Relaxed surfaces of TlAsTeO6 (P-31c)

Miller indices refer to the conventional cell with roughly a = 5.0 Å, c = 12.5 Å. A slab's termination, or an adsorbate's site, needn't be the most stable one. Unless it was free, the lattice is the bulk crystal's, which may come from another functional.

A (0001) slab (4 As, 24 O, 4 Te and 4 Tl atoms), relaxed in r2SCAN:
36
Lattice="5.0269 0 0 0 8.7069 0 0 0 27.1434" pbc="T T F"
Tl 0.001 0.011 7.607
O 4.125 1.657 9.348
O 1.499 2.705 9.327
O 4.42 4.281 9.337
O 1.6 6.069 9.304
O 4.025 7.1 9.325
O 1.916 8.662 9.314
Te 2.505 1.467 10.405
As 0.012 2.916 10.388
Te 0.007 5.787 10.364
As 2.5 7.242 10.388
O 3.426 6.043 11.428
O 1 7.067 11.446
O 3.089 8.644 11.441
O 0.91 1.696 11.472
O 3.533 2.719 11.455
O 0.607 4.302 11.458
Tl 2.52 4.369 13.568
Tl 5.021 8.692 13.575
O 1.906 0.052 15.686
O 4.007 1.635 15.689
O 1.604 2.658 15.671
O 4.452 4.416 15.703
O 1.514 5.993 15.697
O 4.114 7.017 15.716
Te 0.008 2.886 16.739
As 2.502 1.438 16.756
As 0.013 5.819 16.755
Te 2.506 7.273 16.78
O 3.121 0.073 17.806
O 1.015 1.649 17.817
O 3.415 2.696 17.796
O 0.598 4.398 17.829
O 3.515 5.96 17.818
O 0.913 6.992 17.84
Tl 2.512 4.342 19.536

A (10-12) slab (6 As, 36 O, 6 Te and 6 Tl atoms), relaxed in r2SCAN:
54
Lattice="5.0269 0 0 0 15.4339 0 0 0 24.0787" pbc="T T F"
O 0.181 6.161 6.909
O 2.609 13.891 7.003
O 4.014 11.643 7.467
O 1.583 3.753 7.554
Tl 0.716 0.195 7.657
Te 0.007 4.789 8.043
As 2.544 12.623 8.049
O 1.599 11.072 8.114
O 4.007 3.175 8.251
Tl 2.515 8.243 8.402
O 3.394 5.46 8.865
O 0.993 13.294 8.923
As 2.51 3.866 9.123
Te 0.002 11.661 9.087
O 1.922 2.192 9.629
O 4.449 9.876 9.613
O 3.442 12.693 9.595
O 1.016 4.881 9.655
O 3.117 3.898 10.874
O 1.503 8.911 10.92
O 0.613 11.534 10.916
O 4.138 1.198 11.067
As 5.024 9.878 11.41
Te 2.524 2.162 11.483
O 4.095 8.32 11.744
O 1.514 0.574 11.927
Tl 0 5.61 12.039
Tl 2.513 13.327 12.039
O 3.512 10.646 12.151
O 0.931 2.9 12.334
Te 2.503 9.058 12.596
As 0.003 1.342 12.669
O 0.889 10.023 13.012
O 3.524 2.309 13.159
O 1.91 7.322 13.205
O 4.414 15.12 13.163
O 4.011 6.339 14.423
O 3.105 9.028 14.449
O 0.578 1.344 14.466
O 1.585 13.961 14.484
As 2.517 7.354 14.955
Te 5.025 14.993 14.992
O 1.633 5.76 15.213
O 4.034 13.36 15.155
Tl 2.512 2.977 15.676
O 1.02 8.045 15.828
O 3.428 0.148 15.965
Te 5.02 6.431 16.036
As 2.483 14.031 16.03
Tl 4.311 11.025 16.421
O 3.444 7.467 16.525
O 1.013 15.011 16.612
O 2.418 12.763 17.076
O 4.846 5.059 17.17

A (10-10) slab (6 As, 36 O, 6 Te and 6 Tl atoms), relaxed in r2SCAN:
54
Lattice="5.0269 0 0 0 12.7434 0 0 0 27.5755" pbc="T T F"
Tl 2.767 0.357 7.026
O 0.114 10.573 7.046
O 4.853 2.049 7.262
Te 4.989 10.037 8.742
As 0.008 2.625 8.793
O 3.572 3.797 8.834
O 1.532 8.891 8.876
O 1.581 1.628 9.129
O 3.338 11.021 9.076
O 0.946 3.921 9.656
O 3.965 8.764 9.773
O 4.137 1.764 10.081
As 2.459 9.815 10.141
O 0.959 10.944 10.09
Te 2.547 2.918 10.172
Tl 5.019 6.408 11.271
O 1.902 8.636 11.461
O 3.101 4.126 11.589
O 3.089 10.745 11.611
O 1.911 2.025 11.776
Tl 0.011 0 11.934
Te 2.513 9.593 13.048
As 2.507 3.163 13.075
O 1.005 4.223 13.196
O 4.12 8.533 13.205
O 4.006 2.1 13.329
O 0.92 10.652 13.374
O 3.433 4.28 14.202
O 1.493 8.472 14.246
O 1.607 2.161 14.37
O 3.518 10.595 14.38
Te 0 3.221 14.528
As 5.02 9.535 14.501
Tl 2.524 6.372 15.642
O 4.424 8.397 15.799
O 0.575 4.374 15.964
O 0.588 10.498 15.986
O 4.416 2.264 16.115
Tl 2.505 0.037 16.305
As 4.972 3.444 17.434
Te 0.033 9.29 17.403
O 3.472 4.573 17.485
O 1.624 8.135 17.494
O 1.452 2.393 17.802
O 3.46 10.292 17.92
O 4.094 8 18.447
O 0.825 4.65 18.5
O 4.046 2.519 18.699
O 1.058 10.169 18.742
Te 2.476 3.665 18.833
As 2.522 8.996 18.783
O 2.339 8.421 20.314
O 2.628 4.201 20.53
Tl 0.253 6.729 20.55

A (11-20) slab (10 As, 60 O, 10 Te and 10 Tl atoms), relaxed in r2SCAN:
90
Lattice="8.7069 0 0 0 12.7434 0 0 0 26.4743" pbc="T T F"
O 2.528 2.688 6.856
O 6.179 9.06 6.856
O 6.294 2.794 6.954
O 2.413 9.166 6.954
Tl 4.523 1.073 7.251
Tl 4.184 7.445 7.251
O 8.663 1.886 7.835
O 0.044 8.258 7.835
Te 1.442 3.02 8.244
As 7.265 3.061 8.245
As 1.442 9.433 8.245
Te 7.265 9.392 8.244
O 8.654 4.269 8.34
O 0.053 10.641 8.34
O 2.577 4.268 9.222
O 6.215 4.325 9.169
O 6.13 10.64 9.222
O 2.492 10.697 9.169
O 7.017 2.095 9.741
O 1.69 8.466 9.741
O 1.722 2.073 9.873
O 6.985 8.445 9.873
O 4.3 2.248 10.045
O 4.407 8.62 10.045
Tl 0.016 6.327 10.546
Tl 8.691 12.698 10.546
As 2.904 3.252 10.727
Te 5.801 3.283 10.723
As 5.803 9.623 10.727
Te 2.906 9.655 10.723
O 4.28 4.332 11.304
O 4.427 10.703 11.304
O 1.671 4.274 11.647
O 7.036 10.646 11.647
O 7.084 4.294 11.768
O 1.623 10.665 11.768
O 2.758 2.171 12.221
O 5.949 8.543 12.221
O 6.019 2.173 12.299
O 2.688 8.544 12.299
O 8.65 2.141 12.601
O 0.057 8.513 12.601
Tl 4.353 0 13.237
Te 1.449 3.186 13.237
As 7.255 3.186 13.237
Tl 4.353 6.372 13.237
As 1.452 9.558 13.237
Te 7.258 9.558 13.237
O 8.65 4.23 13.873
O 0.057 10.602 13.873
O 6.019 4.199 14.175
O 2.688 10.571 14.175
O 2.758 4.2 14.253
O 5.949 10.572 14.253
O 7.084 2.078 14.706
O 1.623 8.45 14.706
O 1.671 2.097 14.827
O 7.036 8.469 14.827
O 4.28 2.04 15.17
O 4.427 8.412 15.17
As 2.904 3.12 15.748
As 5.803 9.492 15.748
Te 5.801 3.089 15.751
Te 2.906 9.46 15.751
Tl 0.016 0.045 15.928
Tl 8.691 6.417 15.928
O 4.3 4.124 16.429
O 4.407 10.495 16.429
O 1.722 4.299 16.601
O 6.985 10.67 16.601
O 7.017 4.277 16.734
O 1.69 10.649 16.734
O 6.215 2.046 17.305
O 2.577 2.104 17.252
O 2.492 8.418 17.305
O 6.13 8.475 17.252
O 8.654 2.102 18.135
O 0.053 8.474 18.135
As 7.265 3.311 18.23
Te 1.442 3.352 18.23
As 1.442 9.683 18.23
Te 7.265 9.723 18.23
O 8.663 4.485 18.639
O 0.044 10.857 18.639
Tl 4.523 5.298 19.223
Tl 4.184 11.67 19.223
O 6.294 3.577 19.521
O 2.413 9.949 19.521
O 2.528 3.683 19.618
O 6.179 10.055 19.618

A (11-22) slab (10 As, 60 O, 10 Te and 10 Tl atoms), relaxed in r2SCAN with the first 28 atoms held:
90
Lattice="8.7069 0 0 0 13.6991 0 0 0 26.0907" pbc="T T F"
O 6.046 5.209 11.164
O 7.015 12.059 11.164
O 2.719 5.246 11.257
O 1.635 12.096 11.257
Tl 4.353 0.922 11.876
Tl 0 7.772 11.876
O 7.072 3.448 12.496
O 5.988 10.298 12.496
O 1.692 3.485 12.589
O 2.661 10.334 12.589
O 4.296 3.601 12.884
O 0.058 10.451 12.884
As 2.902 4.808 13.045
Te 5.805 4.808 13.045
As 1.451 11.658 13.045
Te 7.256 11.658 13.045
O 4.296 6.015 13.206
O 0.058 12.865 13.206
O 1.692 6.132 13.502
O 2.661 12.981 13.502
O 7.072 6.168 13.595
O 5.988 13.018 13.595
Tl 0 1.845 14.214
Tl 4.353 8.694 14.214
O 2.719 4.371 14.834
O 1.635 11.22 14.834
O 6.046 4.407 14.927
O 7.015 11.257 14.927
O 6.888 1.979 7.297
O 1.911 2.099 7.362
Tl 0.113 5.866 7.441
O 6.226 8.46 7.478
O 2.365 8.499 7.571
O 4.281 3.982 8.1
O 0.079 10.54 8.08
Tl 0.187 0.47 8.334
As 2.911 2.799 8.45
O 4.307 1.577 8.491
Te 5.79 2.789 8.458
As 1.464 9.437 8.571
Te 7.253 9.45 8.568
O 0.011 8.194 8.74
O 2.514 10.948 8.828
O 1.813 4.328 8.856
O 6.96 4.303 8.905
Tl 4.226 7.191 8.861
O 6.13 10.993 8.908
O 2.658 2.474 10.193
O 6.066 2.524 10.319
O 1.69 9.229 10.328
O 6.984 9.294 10.433
O 8.644 2.72 10.47
O 4.41 9.53 10.525
Te 1.446 3.921 10.711
As 7.248 3.915 10.713
Te 2.9 10.746 10.708
As 5.812 10.745 10.717
O 8.636 5.127 10.815
O 4.42 11.946 10.797
O 8.636 4.49 15.276
O 4.42 11.37 15.294
Te 1.446 5.695 15.38
As 7.248 5.702 15.377
Te 2.9 12.57 15.383
As 5.812 12.57 15.374
O 4.41 0.086 15.565
O 8.644 6.897 15.621
O 6.984 0.323 15.657
O 1.69 0.388 15.762
O 6.066 7.092 15.772
O 2.658 7.143 15.897
Tl 4.226 2.426 17.23
O 1.813 5.289 17.235
O 6.96 5.314 17.185
O 6.13 12.322 17.182
O 2.514 12.368 17.263
O 0.011 1.423 17.351
As 1.464 0.18 17.519
Te 7.253 0.167 17.523
As 2.911 6.818 17.641
Te 5.79 6.828 17.633
O 4.307 8.04 17.599
Tl 0.187 9.147 17.757
O 4.281 5.634 17.991
O 0.079 12.775 18.01
O 2.365 1.118 18.519
O 6.226 1.156 18.613
Tl 0.113 3.751 18.65
O 1.911 7.517 18.729
O 6.888 7.637 18.794

A (2-1-12) slab (10 As, 60 O, 10 Te and 10 Tl atoms), relaxed in r2SCAN:
90
Lattice="8.7069 0 0 0 13.6991 0 0 0 26.0907" pbc="T T F"
Tl 0.293 10.914 5.539
O 6.771 3.167 6.881
O 2.022 3.161 7
O 6.578 10.915 7.132
O 2.114 10.874 7.278
O 4.304 1.785 7.465
O 0.051 9.295 7.571
Tl 0.146 4.732 7.699
As 2.912 2.717 8.3
Te 5.788 2.686 8.299
As 1.449 10.114 8.591
Te 7.268 10.053 8.554
Tl 4.259 12.633 8.685
O 4.29 3.744 8.935
O 2.651 1.277 9.331
O 1.727 8.537 9.34
O 0.053 10.962 9.379
O 6.063 1.2 9.457
O 6.974 8.431 9.479
O 1.777 3.54 9.594
O 6.991 3.462 9.627
O 8.639 1.242 9.751
O 4.414 8.403 9.792
O 2.614 10.739 9.88
O 6.009 10.655 9.89
Te 1.432 2.006 10.702
As 7.253 1.978 10.703
As 5.788 9.039 10.817
Te 2.923 9.058 10.819
O 8.627 2.799 11.617
Tl 4.342 5.068 11.654
O 5.971 7.445 11.702
O 1.669 0.454 11.83
O 7.078 0.479 11.753
O 2.673 7.407 11.778
O 4.42 9.765 11.819
O 6.01 2.66 11.885
O 2.723 2.638 11.999
O 0.06 7.263 12.042
O 7.034 9.61 12.032
O 4.28 0.331 12.104
O 1.616 9.571 12.139
Tl 0.002 11.928 12.075
As 2.908 1.119 13.045
Te 5.771 1.119 13.045
As 1.425 7.968 13.045
Te 7.281 7.968 13.045
O 4.28 1.907 13.987
Tl 0.002 4.009 14.015
O 1.616 6.366 13.951
O 0.06 8.674 14.048
O 7.034 6.327 14.058
O 2.723 13.299 14.091
O 6.01 13.277 14.205
O 1.669 1.784 14.261
O 7.078 1.759 14.338
O 4.42 6.172 14.271
O 2.673 8.53 14.313
O 5.971 8.492 14.389
Tl 4.342 10.869 14.437
O 8.627 13.138 14.474
Te 2.923 6.879 15.271
As 5.788 6.898 15.274
Te 1.432 0.232 15.389
As 7.253 0.26 15.388
O 2.614 5.198 16.211
O 6.009 5.282 16.201
O 8.639 0.996 16.34
O 4.414 7.534 16.299
O 1.777 12.397 16.497
O 6.991 12.475 16.464
O 6.063 1.038 16.633
O 6.974 7.506 16.611
O 0.053 4.975 16.712
O 2.651 0.961 16.759
O 1.727 7.4 16.75
O 4.29 12.193 17.156
Tl 4.259 3.304 17.406
As 1.449 5.823 17.499
Te 7.268 5.884 17.536
As 2.912 13.22 17.791
Te 5.788 13.251 17.792
Tl 0.146 11.205 18.392
O 0.051 6.642 18.519
O 4.304 0.453 18.625
O 2.114 5.063 18.812
O 6.578 5.022 18.959
O 2.022 12.776 19.091
O 6.771 12.77 19.21
Tl 0.293 5.023 20.551

A (11-23) slab (10 As, 60 O, 10 Te and 10 Tl atoms), relaxed in r2SCAN with the first 36 atoms held:
90
Lattice="8.7069 0 0 -4.3535 14.8072 0 0 0 25.0028" pbc="T T F"
O 7.072 3.872 10.445
O 1.692 3.923 10.531
O 4.296 6.519 10.741
O 4.296 4.085 10.804
As 2.902 5.302 10.773
Te 5.805 5.302 10.773
O 1.692 6.681 11.015
O -1.635 6.732 11.1
Tl 4.353 9.324 11.313
O 1.635 11.916 11.526
O -1.692 11.966 11.612
O 4.411 14.563 11.823
O 4.411 12.128 11.886
As -2.902 13.345 11.854
Te 2.902 13.345 11.854
O -1.692 14.724 12.096
O 1.635 14.775 12.182
Tl 0 2.56 12.395
O 2.719 5.152 12.608
O 6.046 5.203 12.694
As -1.451 6.582 12.936
Te 1.451 6.582 12.936
O -0.058 7.799 12.904
O -0.058 5.365 12.967
O 6.046 7.961 13.178
O 2.719 8.011 13.264
Tl 0 10.604 13.476
O -2.719 13.196 13.689
O 2.661 13.246 13.775
O 4.411 1.035 13.986
O 0.058 13.408 14.049
Te -1.451 14.625 14.017
As 1.451 14.625 14.017
O 1.635 1.248 14.345
O 7.015 1.197 14.259
Tl 4.353 3.84 14.558
O 1.822 9.554 6.682
O -1.944 9.733 6.707
O 4.398 11.719 7.163
O 2.485 2.887 7.638
O 6.324 2.969 7.718
As -2.913 10.618 7.678
Te 2.901 10.568 7.684
Tl -0.219 8.3 7.84
O -1.868 12.191 7.822
O 4.4 9.407 7.93
O 1.768 12.15 7.882
O -0.08 5.049 8.116
Tl 4.384 14.502 8.087
Te 1.447 3.951 8.646
As 7.248 3.946 8.656
Tl 4.488 1.669 8.837
O -0.023 2.735 8.885
O 2.661 5.437 8.928
O 6.127 5.408 8.865
O -2.655 10.567 9.461
O 2.631 10.616 9.571
O 0.082 13.291 9.645
O 0.058 10.848 9.66
Te -1.434 12.087 9.681
As 1.447 12.063 9.685
O 2.702 13.422 9.925
O -2.743 13.491 10.024
O -1.626 6.457 14.802
O 1.675 6.521 14.883
As 2.902 7.911 15.085
Te 5.803 7.897 15.096
O 4.297 9.122 15.074
O 1.731 9.372 15.133
O 4.283 6.689 15.197
O -1.693 9.442 15.227
O 0.017 2.455 15.885
O -1.76 14.506 15.933
O 1.696 14.495 15.884
Te 7.261 1.222 16.144
As 1.459 1.254 16.127
Tl 4.517 11.81 16.172
O 0.085 0.113 16.614
Tl 0.054 5.338 16.672
O -0.017 10.726 16.653
O 2.567 7.926 16.902
O 6.203 7.963 16.974
As -1.464 9.529 16.997
Te 1.46 9.532 17.002
O 2.389 2.146 17.107
O 6.263 2.177 17.268
O -0.069 8.485 17.61
Tl -0.093 13.352 17.589
O -2.394 10.587 17.825
O 2.507 10.667 17.907
